Relaxed structures: P4/mbm Ta3B2(110) on Pnnm In4Te3(010)

4 cells of Ta3B2(110) on 2 of In4Te3(010), with [1-10] along [001]; the film is strained by +2.0% and −2.2% in the plane and +0.1% along its normal. The learned potential PET-MAD placed the film on the substrate, for up to three pairs of terminations. DFT then relaxed up to 6 Å on each side of the interface, with the rest of the substrate held and the rest of the film rigid, and the same atoms of each slab alone.

The strained slab of P4/mbm Ta3B2(110) alone (48 B and 72 Ta atoms), relaxed in r2SCAN+rVV10:
120
Lattice="8.8999 0 0 0 12.8343 0 0 0 25.6" pbc="T T F"
B 4.361 1.618 6.753
B 4.361 4.827 6.753
B 4.361 8.036 6.753
B 4.361 11.244 6.753
Ta 2.809 0.014 7.414
Ta 5.912 0.014 7.414
Ta 2.809 3.223 7.414
Ta 5.912 3.223 7.414
Ta 2.809 6.431 7.414
Ta 5.912 6.431 7.414
Ta 2.809 9.64 7.414
Ta 5.912 9.64 7.414
B 0.904 1.618 7.562
B 7.817 1.618 7.562
B 0.904 4.827 7.562
B 7.817 4.827 7.562
B 0.904 8.035 7.562
B 7.817 8.035 7.562
B 0.904 11.244 7.562
B 7.817 11.244 7.562
B 4.36 1.618 8.507
B 4.36 4.827 8.507
B 4.36 8.035 8.507
B 4.36 11.244 8.507
Ta 8.81 0.014 8.887
Ta 8.81 3.223 8.887
Ta 8.81 6.431 8.887
Ta 8.81 9.64 8.887
Ta 2.147 1.618 9.632
Ta 6.573 1.618 9.632
Ta 2.147 4.827 9.632
Ta 6.573 4.827 9.632
Ta 2.147 8.035 9.632
Ta 6.573 8.035 9.632
Ta 2.147 11.244 9.632
Ta 6.573 11.244 9.632
Ta 4.36 0.014 10.274
Ta 4.36 3.223 10.274
Ta 4.36 6.431 10.274
Ta 4.36 9.64 10.274
B 8.81 1.618 10.853
B 8.81 4.827 10.853
B 8.81 8.036 10.853
B 8.81 11.244 10.853
Ta 1.477 0.014 11.799
Ta 7.244 0.014 11.799
B 3.378 1.618 11.822
B 5.343 1.618 11.822
Ta 1.477 3.223 11.799
Ta 7.244 3.223 11.799
B 3.378 4.827 11.822
B 5.343 4.827 11.822
Ta 1.477 6.431 11.799
Ta 7.244 6.431 11.799
B 3.378 8.035 11.822
B 5.343 8.035 11.822
Ta 1.477 9.64 11.799
Ta 7.244 9.64 11.799
B 3.378 11.244 11.822
B 5.343 11.244 11.822
B 8.81 1.619 12.759
B 8.81 4.827 12.759
B 8.81 8.036 12.759
B 8.81 11.245 12.759
Ta 4.361 0.014 13.361
Ta 4.361 3.222 13.361
Ta 4.361 6.431 13.361
Ta 4.361 9.64 13.361
Ta 2.135 1.618 13.995
Ta 6.587 1.618 13.995
Ta 2.135 4.827 13.995
Ta 6.587 4.826 13.995
Ta 2.135 8.035 13.995
Ta 6.587 8.035 13.995
Ta 2.135 11.244 13.995
Ta 6.587 11.243 13.995
Ta 8.81 0.014 14.605
Ta 8.81 3.222 14.605
Ta 8.81 6.431 14.605
Ta 8.81 9.639 14.605
B 4.36 1.617 15.22
B 4.36 4.825 15.22
B 4.36 8.034 15.22
B 4.36 11.243 15.22
Ta 2.779 0.013 16.175
Ta 5.945 0.013 16.174
B 0.894 1.618 16.185
B 7.828 1.618 16.185
Ta 2.779 3.222 16.175
Ta 5.945 3.222 16.174
B 0.894 4.826 16.185
B 7.828 4.826 16.185
Ta 2.779 6.431 16.175
Ta 5.945 6.43 16.174
B 0.894 8.035 16.185
B 7.828 8.035 16.185
Ta 2.779 9.639 16.175
Ta 5.945 9.639 16.174
B 0.894 11.243 16.185
B 7.828 11.243 16.185
B 4.361 1.618 17.109
B 4.361 4.826 17.109
B 4.361 8.035 17.109
B 4.361 11.243 17.109
Ta 8.812 0.013 17.629
Ta 8.812 3.221 17.629
Ta 8.812 6.43 17.629
Ta 8.812 9.638 17.629
Ta 2.143 1.617 18.446
Ta 6.581 1.619 18.445
Ta 2.143 4.826 18.446
Ta 6.581 4.827 18.445
Ta 2.143 8.035 18.446
Ta 6.581 8.036 18.445
Ta 2.143 11.243 18.446
Ta 6.581 11.244 18.445
Ta 4.361 0.016 18.823
Ta 4.361 3.224 18.823
Ta 4.361 6.433 18.823
Ta 4.361 9.641 18.823
